Relaxed structures: Fm-3m Pt(111) on P4/nmm Ta2Se(001)

9 cells of Pt(111) on 5 of Ta2Se(001), with [1-21] along [110]; the film is strained by −1.2% and −5.0% in the plane and +4.2% along its normal. The learned potential PET-MAD placed the film on the substrate, for up to three pairs of terminations. DFT then relaxed up to 6 Å on each side of the interface, with the rest of the substrate held and the rest of the film rigid, and the same atoms of each slab alone.

The interface (Pt54Se20Ta40), relaxed in r2SCAN+rVV10:
114
Lattice="3.3664 3.3664 0 -10.0992 6.7328 0 0 0 44.8" pbc="T T F"
Se -0.003 1.685 6.63
Se -6.736 5.052 6.63
Se -3.369 5.052 6.63
Se -0.003 5.052 6.63
Se -6.736 8.418 6.63
Ta -1.686 3.363 7.839
Ta 1.68 3.363 7.839
Ta -8.419 6.729 7.839
Ta -5.053 6.729 7.839
Ta -1.686 6.729 7.839
Ta 0.001 1.684 9.441
Ta -6.732 5.05 9.441
Ta -3.366 5.05 9.441
Ta 0.001 5.05 9.441
Ta -6.732 8.416 9.441
Ta -5.05 3.366 10.96
Ta -1.683 3.366 10.96
Ta 1.683 3.366 10.96
Ta -8.416 6.733 10.96
Ta -5.05 6.733 10.96
Ta 0 1.683 12.587
Ta -6.733 5.05 12.587
Ta -3.366 5.05 12.587
Ta 0 5.05 12.587
Ta -6.733 8.416 12.587
Se -5.05 3.366 13.8
Se -1.683 3.366 13.8
Se 1.683 3.366 13.8
Se -8.416 6.733 13.8
Se -5.05 6.733 13.8
Se 0 1.683 16.577
Se -6.733 5.05 16.577
Se -3.366 5.05 16.577
Se 0 5.05 16.577
Se -6.733 8.416 16.577
Ta -5.05 3.366 17.79
Ta -1.683 3.366 17.79
Ta 1.683 3.366 17.79
Ta -8.416 6.733 17.79
Ta -5.05 6.733 17.79
Ta 0 1.683 19.417
Ta -6.733 5.05 19.417
Ta -3.366 5.05 19.417
Ta 0 5.05 19.417
Ta -6.733 8.416 19.417
Ta -5.052 3.368 20.934
Ta -1.682 3.364 20.94
Ta 1.682 3.366 20.929
Ta -8.418 6.734 20.942
Ta -5.049 6.731 20.932
Ta 0 1.68 22.625
Ta -3.356 5.036 22.648
Ta -6.746 5.059 22.642
Ta -0.01 5.057 22.676
Ta -6.729 8.409 22.681
Se -5.064 3.377 23.793
Se -1.677 3.357 23.818
Se 1.679 3.367 23.779
Se -8.423 6.737 23.825
Se -5.04 6.72 23.788
Pt -0.987 2.66 26.238
Pt -2.865 4.539 26.184
Pt -0.217 5.258 26.163
Pt -7.322 5.629 26.191
Pt -9.203 7.51 26.226
Pt -6.596 8.271 26.159
Pt 1.642 3.397 26.288
Pt -5.45 3.757 26.273
Pt -4.734 6.407 26.279
Pt -0.046 1.708 28.644
Pt -1.923 3.579 28.643
Pt -1.162 6.19 28.649
Pt -8.274 6.567 28.641
Pt 0.697 4.326 28.656
Pt -6.407 4.698 28.652
Pt -3.785 5.449 28.654
Pt -5.666 7.322 28.65
Pt -7.523 9.187 28.654
Pt -0.987 2.64 31.04
Pt -5.476 3.765 31.047
Pt -2.855 4.509 31.035
Pt -0.241 5.26 31.035
Pt -7.349 5.634 31.035
Pt -4.727 6.38 31.049
Pt -9.216 7.504 31.038
Pt -6.598 8.25 31.034
Pt 1.631 3.39 31.052
Pt -0.095 1.67 33.426
Pt -1.965 3.54 33.426
Pt 0.653 4.288 33.426
Pt -6.454 4.662 33.426
Pt -3.835 5.41 33.426
Pt -1.217 6.159 33.426
Pt -8.324 6.533 33.426
Pt -5.705 7.281 33.426
Pt -7.576 9.151 33.426
Pt -1.292 2.34 35.803
Pt 1.326 3.088 35.803
Pt -3.162 4.21 35.803
Pt -0.544 4.958 35.803
Pt -7.651 5.332 35.803
Pt -5.033 6.081 35.803
Pt -2.414 6.829 35.803
Pt -9.521 7.203 35.803
Pt -6.903 7.951 35.803
Pt -0.66 1.103 38.227
Pt -2.53 2.973 38.227
Pt 0.089 3.721 38.227
Pt -4.4 4.843 38.227
Pt -1.782 5.591 38.227
Pt -8.889 5.965 38.227
Pt -6.27 6.714 38.227
Pt -3.652 7.462 38.227
Pt -8.14 8.584 38.227

The strained slab of Fm-3m Pt(111) alone (Pt54), relaxed in r2SCAN+rVV10:
54
Lattice="3.3664 3.3664 0 -10.0992 6.7328 0 0 0 25.6" pbc="T T F"
Pt -0.742 2.893 6.844
Pt 1.877 3.641 6.844
Pt -5.23 4.015 6.844
Pt -2.612 4.763 6.844
Pt 0.006 5.511 6.844
Pt -7.1 5.885 6.844
Pt -4.482 6.633 6.844
Pt -8.971 7.755 6.844
Pt -6.352 8.504 6.844
Pt -0.009 1.749 9.249
Pt -1.879 3.619 9.249
Pt 0.739 4.367 9.249
Pt -6.368 4.741 9.249
Pt -3.75 5.489 9.249
Pt -1.131 6.237 9.249
Pt -8.238 6.611 9.249
Pt -5.62 7.359 9.249
Pt -7.49 9.23 9.249
Pt -1.001 2.629 11.624
Pt 1.617 3.377 11.623
Pt -5.49 3.751 11.624
Pt -2.872 4.499 11.624
Pt -0.253 5.247 11.624
Pt -7.36 5.621 11.624
Pt -4.742 6.369 11.624
Pt -9.23 7.491 11.624
Pt -6.612 8.239 11.623
Pt -0.136 1.625 14.005
Pt -2.006 3.495 14.005
Pt 0.612 4.243 14.005
Pt -6.495 4.617 14.005
Pt -3.877 5.366 14.005
Pt -1.258 6.114 14.005
Pt -8.365 6.488 14.005
Pt -5.747 7.236 14.005
Pt -7.617 9.106 14.005
Pt -1.334 2.295 16.382
Pt 1.285 3.043 16.382
Pt -3.204 4.165 16.382
Pt -0.586 4.914 16.382
Pt -7.692 5.288 16.382
Pt -5.074 6.036 16.382
Pt -2.456 6.784 16.382
Pt -9.563 7.158 16.382
Pt -6.944 7.906 16.382
Pt -0.701 1.058 18.805
Pt -2.571 2.928 18.805
Pt 0.047 3.676 18.805
Pt -4.442 4.798 18.805
Pt -1.823 5.546 18.805
Pt -6.312 6.669 18.805
Pt -3.693 7.417 18.805
Pt -8.182 8.539 18.805
Pt -5.564 9.287 18.805
